Relaxed crystal structures

Hf3O3N2 (Cmcm), relaxed in r2SCAN+rVV10:
{"group": "Cmcm", "cell": {"a": 4.026, "b": 10.482, "c": 10.505}, "sites": [["Hf", "4c", 0, 0.1921, 0.25], ["Hf", "8f", 0, 0.1437, 0.5574], ["O", "4c", 0, 0.752, 0.25], ["O", "8f", 0, 0.0436, 0.1163], ["N", "8f", 0, 0.3013, 0.0788]]}
